Relaxed surfaces of Sr6CsNaNb16O32 (Pm)

Miller indices refer to the conventional cell with roughly a = 5.1 Å, b = 5.9 Å, c = 25.5 Å, beta = 90.1°. A slab's termination, or an adsorbate's site, needn't be the most stable one. Unless it was free, the lattice is the bulk crystal's, which may come from another functional.

A (12-2) slab (5 Cs, 5 Na, 80 Nb, 160 O and 30 Sr atoms), relaxed in r2SCAN with the first 112 atoms held:
280
Lattice="11.7877 0 0 2.9212 25.9554 0 0 0 29.7148" pbc="T T F"
Nb 8.081 3.408 12.609
Nb 11.008 3.449 12.606
Nb 2.183 3.505 12.592
Nb 5.12 3.451 12.615
Nb 3.596 16.675 12.581
Nb 6.532 16.729 12.575
Nb 9.491 16.74 12.567
Nb 12.428 16.73 12.577
O 8.104 11.135 12.704
O 11.141 11.105 12.729
O 5.235 11.172 12.723
O 3.693 24.417 12.681
O 6.645 24.411 12.7
O 9.604 24.423 12.711
O 12.558 24.375 12.696
O 2.271 11.155 12.808
Sr 7.936 19.91 12.845
Sr 12.403 6.646 12.883
Cs 9.753 13.341 13.097
Sr 2.286 0.374 13.161
O 2.254 8.613 13.233
O 5.213 8.662 13.241
O 11.116 8.671 13.234
O 3.707 21.885 13.229
O 6.654 21.938 13.192
O 9.579 21.877 13.192
O 12.557 21.903 13.194
O 8.169 8.62 13.268
O 5.119 5.015 14.03
O 2.2 5.089 14.039
O 8.06 5.078 13.981
O 11.018 5.058 14.018
O 3.588 18.34 13.951
O 6.527 18.34 13.991
O 12.425 18.274 14.002
O 9.512 18.35 14.002
Na 6.428 0.654 14.137
Sr 2.024 13.655 14.114
Sr 11.161 20.312 14.337
Sr 3.844 7.048 14.372
O 2.167 2.537 14.504
O 5.141 2.548 14.513
O 8.084 2.545 14.544
O 11.003 2.589 14.524
O 3.555 15.801 14.494
O 9.468 15.808 14.526
O 12.457 15.761 14.488
O 6.566 15.9 14.459
Nb 11.114 10.254 14.647
Nb 3.697 23.534 14.613
Nb 6.663 23.502 14.612
Nb 9.59 23.49 14.622
Nb 12.553 23.501 14.606
Nb 2.254 10.214 14.671
Nb 5.225 10.256 14.654
Nb 8.163 10.269 14.651
Nb 3.661 3.912 15.111
Nb 0.699 3.954 15.117
Nb 6.588 3.953 15.108
Nb 9.55 4.009 15.094
Nb 2.112 17.233 15.077
Nb 5.071 17.244 15.069
Nb 8.007 17.233 15.079
Nb 10.963 17.179 15.083
O 3.684 11.638 15.207
O 6.721 11.608 15.231
O 12.603 11.675 15.225
O 5.184 24.927 15.213
O 8.138 24.879 15.198
O 11.061 24.921 15.183
O 14.012 24.914 15.202
O 9.639 11.659 15.31
Sr 3.516 20.414 15.347
Sr 7.983 7.15 15.385
Cs 5.332 13.845 15.599
Sr 9.654 0.878 15.663
O 9.622 9.116 15.736
O 6.695 9.175 15.736
O 12.58 9.166 15.743
O 5.159 22.381 15.694
O 8.137 22.406 15.696
O 11.074 22.388 15.731
O 14.022 22.441 15.694
O 3.748 9.123 15.77
O 0.699 5.519 16.532
O 3.64 5.581 16.483
O 6.597 5.561 16.521
O 9.567 5.593 16.541
O 8.005 18.778 16.504
O 10.956 18.843 16.453
O 13.895 18.843 16.493
O 5.092 18.854 16.504
Na 2.007 1.157 16.639
Sr 9.392 14.158 16.617
Sr 6.741 20.815 16.839
Sr 11.211 7.551 16.874
O 3.664 3.048 17.046
O 9.534 3.04 17.006
O 0.721 3.051 17.016
O 6.583 3.092 17.026
O 5.048 16.311 17.029
O 8.037 16.265 16.991
O 10.923 16.305 16.996
O 2.146 16.403 16.961
Nb 6.694 10.758 17.149
Nb 5.17 23.993 17.124
Nb 8.133 24.005 17.108
Nb 11.064 24.037 17.115
Nb 14.031 24.006 17.114
Nb 9.621 10.718 17.173
Nb 3.743 10.772 17.153
Nb 12.592 10.759 17.156
Cs 3.115 12.928 8.068
O 8.116 21.787 8.4
O 3.668 9.973 8.534
O 2.329 7.39 8.706
O 3.599 15.593 9.003
O 5.114 4.002 9.115
O 12.514 17.202 9.134
O 11.011 3.904 9.161
O 2.182 4.12 9.244
Sr 12.296 5.937 9.192
O 6.557 17.209 9.157
O 9.466 17.238 9.156
Sr 7.991 19.112 9.209
O 8.015 2.03 9.37
Nb 2.254 9.083 9.587
O 2.212 1.549 9.689
O 5.141 1.493 9.748
Sr 4.081 6.067 9.658
Nb 8.128 9.424 9.737
Nb 5.178 9.572 9.742
O 6.503 14.675 9.743
O 12.5 14.662 9.69
Nb 6.688 22.439 9.679
Nb 9.567 22.429 9.663
Nb 3.712 22.545 9.708
Nb 12.567 22.569 9.701
Na 6.448 25.736 9.658
O 11.049 1.472 9.8
Nb 10.977 9.248 9.778
O 9.568 14.662 9.753
O 12.547 10.563 9.963
Nb 9.722 2.778 10.097
Nb 0.786 2.863 10.14
Nb 3.601 2.912 10.138
Nb 6.412 2.994 10.102
Sr 11.107 12.806 10.149
Nb 2.023 16.093 10.128
Nb 5.2 16.125 10.095
Nb 8.064 16.064 10.118
Nb 10.94 16.152 10.091
O 5.239 23.863 10.15
O 8.141 23.946 10.136
O 11.039 23.881 10.14
O 9.624 10.746 10.235
Sr 12.3 19.273 10.221
O 14.038 23.896 10.244
O 6.646 10.839 10.315
O 6.657 8.245 10.596
O 14.005 21.304 10.569
O 5.215 21.367 10.646
O 11.057 21.391 10.638
O 9.539 8.16 10.682
O 3.834 8.284 10.688
Sr 9.788 25.891 10.651
O 12.431 8.092 10.772
O 8.126 21.29 10.829
O 5.051 17.732 11.424
O 2.157 17.804 11.42
O 8.009 17.808 11.444
Na 10.952 0.049 11.532
O 3.669 4.539 11.523
O 6.621 4.516 11.467
O 9.487 4.462 11.453
O 0.674 4.564 11.484
O 10.96 17.806 11.481
Sr 6.483 13.122 11.574
Sr 8.053 6.524 11.775
Sr 3.804 19.769 11.827
O 6.612 2.018 11.998
O 9.553 2.008 12.009
O 5.089 15.244 11.984
O 2.102 15.264 12.03
O 7.997 15.302 12.049
O 10.994 15.368 11.984
O 0.739 2.055 12.07
O 3.631 2.082 12.051
Nb 12.606 9.766 12.138
Nb 5.196 22.993 12.121
Nb 8.125 23.03 12.132
Nb 11.074 22.988 12.12
Nb 14.011 22.979 12.144
Nb 6.659 9.746 12.182
Nb 3.755 9.8 12.183
Nb 9.633 9.751 12.194
Nb 11.016 4.431 17.59
Nb 2.173 4.474 17.593
Nb 5.136 4.516 17.577
Nb 8.078 4.462 17.605
Nb 3.603 17.73 17.574
Nb 6.552 17.677 17.565
Nb 9.476 17.711 17.57
Nb 12.44 17.753 17.552
O 11.069 12.124 17.732
O 8.188 12.18 17.696
O 3.726 25.42 17.737
O 6.62 25.411 17.695
Sr 10.864 20.927 17.843
O 9.597 25.418 17.792
O 12.532 25.451 17.76
Sr 3.585 7.67 17.889
O 2.299 12.089 17.887
O 5.182 12.189 17.851
O 3.704 22.893 18.148
Sr 5.197 1.366 18.212
O 2.288 9.64 18.239
O 11.091 9.611 18.232
O 8.136 9.688 18.228
O 6.649 22.877 18.194
O 9.607 22.931 18.218
O 12.514 22.872 18.23
O 5.198 9.647 18.321
Cs 12.663 14.388 18.469
O 11.017 6.144 18.907
O 6.554 19.385 18.896
Sr 5.248 14.71 19.004
O 2.151 6.09 19.078
O 8.107 6.052 19.109
O 5.168 6.155 19.145
O 3.65 19.28 19.107
O 9.445 19.343 19.06
O 12.467 19.412 19.109
Na 9.303 1.634 19.156
Sr 0.812 1.594 19.346
Sr 14.165 21.358 19.34
O 8.116 3.534 19.544
O 5.111 3.552 19.479
Sr 6.872 8.178 19.501
O 3.668 16.73 19.524
O 6.556 16.702 19.541
O 9.486 16.844 19.542
O 12.406 16.883 19.507
O 11.013 3.496 19.559
O 2.167 3.59 19.577
Nb 11.053 11.208 19.647
Nb 8.218 11.318 19.625
Nb 3.734 24.414 19.626
Nb 9.461 24.438 19.649
Nb 6.596 24.469 19.609
Nb 12.639 24.48 19.624
Nb 2.109 11.096 19.726
Nb 5.335 11.31 19.7
Nb 3.662 4.935 20.021
Nb 6.611 4.871 20.026
O 6.591 12.795 20.043
Nb 2.146 18.12 20.007
Nb 5.116 18.187 20.043
Nb 8.004 18.212 20.016
Nb 10.958 18.214 20.002
O 13.953 25.888 20.012
Nb 0.683 5.01 20.052
Nb 9.57 4.961 20.059
O 9.647 12.604 20.12
O 5.14 25.8 20.094
O 8.13 25.807 20.061
O 12.603 12.399 20.26
O 12.549 9.911 20.513
O 9.602 10.064 20.522
Sr 6.673 21.416 20.532
O 5.182 23.241 20.495
O 8.112 23.286 20.504
O 13.961 23.347 20.538
Sr 11.026 8.154 20.559
O 6.693 10.252 20.608
O 11.066 24.931 20.702
O 3.727 11.638 20.753
O 11.037 5.604 21.335
O 6.569 18.794 21.325
Cs 8.608 14.682 21.548

A (122) slab (5 Cs, 5 Na, 80 Nb, 160 O and 30 Sr atoms), relaxed in r2SCAN with the first 94 atoms held:
280
Lattice="11.7877 0 0 -2.9736 25.9494 0 0 0 28.9066" pbc="T T F"
Sr 11.211 4.744 12.311
O 3.684 9.158 12.349
O 6.721 9.121 12.36
O 0.815 9.185 12.38
Sr 3.793 17.997 12.389
O 5.19 22.379 12.443
O 8.113 22.423 12.445
O 9.639 9.137 12.452
O -0.723 22.41 12.46
O 2.237 22.417 12.475
O 5.114 0.031 13.195
O 8.089 0.037 13.209
O 11.032 0.023 13.236
O 2.162 0.071 13.234
Sr 3.562 4.447 13.285
O 0.669 13.239 13.277
O 3.555 13.274 13.297
O 9.468 13.267 13.329
O 6.566 13.379 13.303
Sr 7.936 17.701 13.361
Cs 5.332 11.043 13.562
Sr -2.16 24.002 13.625
O 2.177 2.544 13.72
O 8.066 2.5 13.714
O 11.007 2.577 13.693
O 5.147 2.565 13.751
Nb 0.805 7.595 13.808
Nb 3.743 7.608 13.811
Nb 6.694 7.597 13.801
Nb 9.621 7.55 13.809
O 0.638 15.746 13.797
O 3.588 15.826 13.775
O 6.527 15.81 13.812
O 9.512 15.815 13.826
Nb -0.705 20.834 13.874
Nb 2.222 20.819 13.878
Nb 5.186 20.835 13.868
Nb 8.117 20.863 13.887
Nb 3.647 1.102 14.308
Nb 6.608 1.065 14.286
Nb 9.535 1.104 14.299
Nb 0.71 1.161 14.308
O -0.672 6.12 14.402
O 5.202 6.127 14.367
O 2.275 6.181 14.39
O 8.16 6.17 14.393
Nb -0.824 14.318 14.372
Nb 2.112 14.37 14.387
Nb 5.071 14.383 14.384
Nb 8.007 14.369 14.39
O -2.209 19.382 14.439
O 0.769 19.405 14.451
O 3.707 19.375 14.476
O 6.654 19.438 14.463
Sr 9.392 10.94 14.622
Na 1.981 23.884 14.633
Sr 6.791 4.244 14.814
O 2.301 8.62 14.863
O -0.736 8.657 14.851
O 8.183 8.685 14.883
Sr -0.627 17.496 14.891
O 0.77 21.878 14.945
O 3.693 21.923 14.948
O 5.219 8.637 14.955
O -2.183 21.917 14.977
O 6.645 21.909 14.963
O -2.28 25.48 15.698
O 0.695 25.486 15.711
O 3.638 25.471 15.739
O 6.556 25.52 15.737
Sr 10.93 3.947 15.788
O 8.037 12.739 15.779
O -0.865 12.773 15.8
O 5.048 12.767 15.832
O 2.146 12.878 15.805
Sr 3.516 17.2 15.863
Cs 0.912 10.542 16.065
Sr 5.208 23.502 16.128
O 3.646 2 16.217
O 9.545 2.044 16.223
O 6.587 2.076 16.196
O 0.727 2.065 16.253
Nb 5.201 7.05 16.311
Nb -0.677 7.108 16.314
Nb 2.274 7.096 16.304
Nb 8.172 7.095 16.311
O 8.005 15.245 16.299
O -0.832 15.325 16.278
O 2.107 15.309 16.315
O 5.092 15.315 16.329
Nb -2.198 20.318 16.381
Nb 0.766 20.335 16.37
Nb 6.663 20.334 16.376
Nb 3.697 20.363 16.389
Cs 1.964 12.24 7.033
Sr 0.578 5.259 8.315
O 2.212 0.968 8.406
O 8.045 0.981 8.414
O 10.972 1.022 8.391
O 3.582 14.209 8.411
Sr 4.908 18.465 8.42
O 6.514 14.168 8.472
O 9.464 14.168 8.484
O 5.068 3.18 8.608
O 0.677 14.125 8.551
Sr 6.587 25.097 8.642
O 8.039 3.49 8.839
O 11.03 3.53 8.894
O 2.17 3.566 8.873
Nb 6.694 8.535 8.864
Nb 9.639 8.496 8.863
Nb 0.852 8.59 8.888
Nb 3.754 8.639 8.902
O 0.657 16.533 8.885
O 9.475 16.626 8.884
O 3.597 16.666 8.866
O 6.522 16.755 8.893
Nb -0.723 21.775 8.965
Nb 2.245 21.784 8.956
Nb 5.173 21.847 8.965
Nb 8.139 21.828 8.951
O 2.293 7.124 9.222
Nb 3.512 2.008 9.334
Nb 0.655 2.066 9.337
Nb 6.685 2.085 9.312
Nb 9.549 2.166 9.322
O -0.628 7.137 9.329
O 5.209 7.193 9.33
Nb -0.907 15.22 9.266
Nb 2.168 15.228 9.297
Nb 7.993 15.271 9.347
O 6.627 20.354 9.297
O 8.173 7.167 9.39
Nb 5.064 15.283 9.374
O -2.18 20.401 9.417
O 3.715 20.393 9.4
O 0.768 20.417 9.458
Sr 3.998 5.102 9.676
O 8.126 9.702 9.699
Sr 6.459 12.14 9.69
Na -0.982 24.983 9.705
O -0.634 9.606 9.755
O 5.258 9.75 9.813
Sr 8.246 18.402 9.83
O 2.279 9.716 9.917
O -2.183 22.929 9.855
O 3.709 22.94 9.897
O 0.756 22.971 9.877
O 6.654 22.963 9.997
Sr 8.03 4.979 10.626
Sr 0.568 18.174 10.559
O 3.648 0.515 10.744
O 9.53 0.525 10.716
O 6.58 0.572 10.713
O 0.699 0.537 10.751
O 5.08 13.734 10.832
O 7.979 13.791 10.837
O -0.764 13.903 10.841
Cs 9.809 11.594 10.945
O 2.074 13.768 10.854
O 0.686 2.987 11.229
O 3.65 3.08 11.192
O 6.589 3.062 11.18
Sr 2.284 24.517 11.185
O 9.554 3.059 11.258
Nb -0.667 8.092 11.305
Nb 2.263 8.057 11.322
Nb 5.23 8.102 11.31
Nb 8.173 8.123 11.327
O 5.034 16.232 11.267
O -0.791 16.281 11.289
O 2.113 16.262 11.276
O 8.011 16.323 11.269
Nb -2.184 21.325 11.391
Nb 3.719 21.323 11.393
Nb 6.647 21.318 11.372
Nb 0.751 21.363 11.394
Nb 2.157 1.612 11.827
Nb 8.068 1.608 11.816
Nb 11.012 1.569 11.806
Nb 5.128 1.661 11.805
O 3.756 6.635 11.865
O 9.629 6.641 11.852
O 0.803 6.675 11.881
O 6.703 6.695 11.862
Sr 2.047 11.517 11.938
Nb 3.581 14.818 11.874
Nb 0.637 14.878 11.942
Nb 6.531 14.889 11.894
Nb 9.504 14.9 11.887
O -0.704 19.936 11.939
O 2.217 19.89 11.926
O 5.192 19.906 11.938
O 8.127 19.883 11.955
Na 6.419 24.405 12.154
Nb 2.185 0.569 16.767
Nb 5.128 0.615 16.782
Nb 11.007 0.617 16.791
Nb 8.073 0.681 16.792
O 0.801 5.638 16.909
O 6.683 5.66 16.922
O 9.646 5.701 16.914
Nb 6.546 13.791 16.856
Nb 0.649 13.885 16.891
Nb 3.595 13.866 16.862
Nb 9.482 13.851 16.855
O 3.729 5.719 16.967
O -0.721 18.891 16.983
O 2.24 18.949 16.971
O 5.182 18.908 16.984
O 8.103 18.955 17.005
Sr 5.213 10.223 17.24
Na -2.475 23.324 17.232
O 3.752 8.2 17.337
O 6.666 8.176 17.334
O 0.792 8.124 17.434
O 9.643 8.14 17.367
O -0.72 21.419 17.437
O 2.22 21.415 17.447
O 5.187 21.406 17.448
O 8.124 21.386 17.412
Sr 2.383 3.765 17.589
Sr 6.759 16.984 17.705
O 5.08 24.942 18.143
O 8.032 24.987 18.247
Sr 6.434 3.599 18.336
O 0.638 12.219 18.346
O 3.616 12.171 18.306
O 6.51 12.157 18.32
O 9.522 12.265 18.329
O -0.783 24.939 18.344
O 2.17 25.005 18.348
Sr -0.965 16.762 18.423
Sr 0.786 22.928 18.586
O 2.154 1.545 18.698
O 10.976 1.53 18.812
O 5.149 1.573 18.75
O 8.092 1.669 18.777
Nb 9.631 6.684 18.821
O 6.546 14.68 18.818
Nb 0.78 6.577 18.862
Nb 6.707 6.743 18.859
Nb 3.752 6.765 18.898
O 3.589 14.718 18.911
O 9.473 14.733 18.869
Nb -0.72 19.887 18.93
Nb 2.239 19.853 18.891
Nb 5.147 19.877 18.946
O 0.674 14.788 18.966
Nb 8.153 19.986 18.985
Nb 9.52 0.075 19.239
Nb 0.687 0.155 19.203
Nb 3.659 0.235 19.226
Nb 6.629 0.15 19.266
O 8.154 5.194 19.259
O 11.07 5.255 19.315
O 2.314 5.371 19.346
O 5.241 5.423 19.327
Nb -0.848 13.325 19.31
Nb 2.154 13.271 19.294
Nb 5.052 13.298 19.281
Nb 8.033 13.297 19.252
O 0.76 18.371 19.344
O 9.595 18.549 19.348
Sr 0.659 9.639 19.444
O 3.686 18.461 19.373
O 6.663 18.611 19.394
Sr 9.731 3.465 19.728
O -0.648 7.737 19.747
O 2.185 7.84 19.692
O 5.244 7.898 19.676
O 6.593 21.033 19.72
Na 5.165 22.79 19.731
O 8.171 7.674 19.811
Sr 2.364 16.669 19.845
O 0.782 20.904 19.822
O 3.704 20.937 19.798
O -2.152 20.983 19.771
O 5.112 25.679 20.579
Cs 6.868 9.61 21.306

A (112) slab (3 Cs, 3 Na, 48 Nb, 96 O and 18 Sr atoms), relaxed in r2SCAN with the first 61 atoms held:
168
Lattice="7.7971 0 0 -1.1345 26.5833 0 0 0 28.1058" pbc="T T F"
O 2.734 12.46 11.883
O 5.081 7.904 12.377
Nb 1.08 0.06 12.472
O 7.212 1.353 12.529
O 0.568 21.493 12.525
O 2.285 5.179 12.608
Nb 4.381 13.629 12.599
Nb 0.591 6.504 12.668
O 2.71 14.902 12.651
O 5.595 18.739 12.716
O 3.28 25.248 12.702
Nb 3.908 20.08 12.771
O -0.075 12.201 12.873
O 2.206 7.654 13.322
O 5.57 21.228 13.437
Nb 4.975 26.329 13.373
O 4.461 1.138 13.485
O 7.283 4.948 13.531
Nb 1.605 13.301 13.5
Nb 5.616 6.273 13.584
O -0.038 14.693 13.599
O 2.809 18.493 13.617
Sr 2.694 2.893 13.743
Nb 1.14 19.818 13.686
O 0.501 25.006 13.668
O 4.964 12.038 13.769
Sr 0.417 9.78 13.868
Sr 6 16.452 13.854
Na 3.726 23.038 13.886
Sr 6.248 2.874 14.152
Cs 4.031 9.583 14.151
Sr -0.519 22.844 14.244
O 7.3 7.407 14.254
Sr 1.754 16.431 14.267
O 2.81 20.907 14.346
Nb 2.182 26.083 14.326
O 1.647 0.839 14.385
O 4.482 4.628 14.429
Nb 6.611 13.07 14.448
Nb 2.83 6.005 14.519
O 4.934 14.406 14.52
O -0.007 18.189 14.536
Nb 6.136 19.565 14.63
O 5.544 24.681 14.578
O 2.124 11.65 14.696
O 4.526 7.073 15.245
O 6.638 0.593 15.289
O 0.027 20.663 15.306
Nb -0.597 25.864 15.252
O 1.721 4.402 15.373
Nb 0.054 5.713 15.436
Nb 3.834 12.806 15.365
O 2.145 14.146 15.408
O 5.031 17.965 15.48
Nb 3.362 19.261 15.528
O 2.753 24.419 15.476
O 7.19 11.343 15.577
O 1.74 6.788 16.071
O 3.871 0.237 16.222
O 5.024 20.377 16.218
Nb 4.402 25.527 16.166
O 6.097 13.326 8.366
Cs -0.303 10.596 8.565
Nb -0.378 14.501 8.939
O 5.424 6.322 8.958
O 6.102 15.875 9.019
Nb 4.028 7.621 9.132
O 0.993 19.819 9.082
O 6.673 26.211 9.138
Nb -0.438 21.102 9.245
O 3.323 13.167 9.32
O 5.277 8.983 9.562
Nb 1.3 0.803 9.754
O 0.107 2.336 9.77
O 2.786 6.086 9.841
Nb 4.835 14.313 9.826
O 0.883 22.429 9.787
Sr 5.964 4.063 9.911
Nb 1.191 7.425 10.042
O 0.525 13.056 10.015
O 3.34 15.734 9.983
Sr 1.509 17.594 10.01
O 6.161 19.559 9.961
Nb 4.549 20.881 10.102
O 3.879 26.064 10.095
Na -0.779 24.168 10.28
Sr 3.897 10.957 10.377
Sr 1.79 4.021 10.527
O 2.816 8.564 10.625
Sr 5.109 17.463 10.561
Sr 2.701 23.98 10.566
Nb 6.54 0.581 10.67
O 0.015 5.76 10.66
Nb 2.188 14.142 10.739
O 0.508 15.441 10.661
O 6.114 22.024 10.658
O 5.104 1.98 10.793
Nb 6.22 7.17 10.806
O 3.346 19.284 10.786
O 1.089 25.851 10.835
Nb 1.729 20.698 10.901
O 5.481 12.74 11.039
Nb 3.887 0.435 11.529
O 2.189 1.733 11.562
O 0.066 8.266 11.554
O 3.381 21.814 11.604
O 5.097 5.523 11.655
Nb 7.195 13.853 11.688
O 5.514 15.213 11.703
Nb 3.397 6.835 11.762
O 0.62 19.061 11.781
O 6.071 25.535 11.8
Nb 6.714 20.35 11.871
O 6.735 4.094 16.323
Nb 5.046 5.399 16.337
Nb 1.033 12.498 16.26
O 7.125 13.779 16.373
O 2.239 17.636 16.404
Nb 0.555 18.968 16.438
O -0.072 24.144 16.418
O 4.373 11.027 16.59
O 6.732 6.568 16.979
Nb 1.628 25.237 17.037
O 1.116 0.073 17.134
O 2.247 20.103 17.107
Nb 6.019 12.13 17.223
Nb 2.253 5.199 17.263
O 3.923 3.9 17.439
Sr 5.352 8.526 17.371
O 1.62 10.831 17.41
O 4.403 13.541 17.378
Nb 5.56 18.665 17.368
Sr 7.132 1.849 17.514
O -0.566 17.389 17.475
O 4.964 23.883 17.493
Sr 2.626 15.344 17.568
Na 0.346 21.934 17.679
Sr 3.907 21.715 17.899
Sr 2.851 1.763 17.979
O 1.102 3.573 18.001
O 3.998 6.348 17.959
Nb 3.2 11.924 18.029
O 4.41 17.048 18.106
O -0.558 19.79 18.078
Nb 6.614 25.047 18.055
O 4.948 26.372 18.063
Nb 7.432 5.017 18.193
O 1.607 13.227 18.206
Sr 6.254 15.217 18.15
O 6.801 10.352 18.34
Nb 2.913 18.468 18.286
O 2.258 23.612 18.387
O 1.181 6.031 18.769
Nb 0.378 11.622 18.846
O 4.461 19.555 18.827
Nb 3.815 24.893 18.891
O 2.196 26.128 18.911
O 6.151 3.522 19.045
O 6.776 12.946 19.041
Nb 4.848 4.908 19.108
O 1.611 16.951 19.081
Nb 0.335 18.377 19.194
O -0.411 23.433 19.199
O 6.208 6.08 19.655
O 1.725 19.46 19.73
Nb 0.946 24.652 19.729
O -0.407 25.945 19.796
Cs 0.483 8.074 20.441
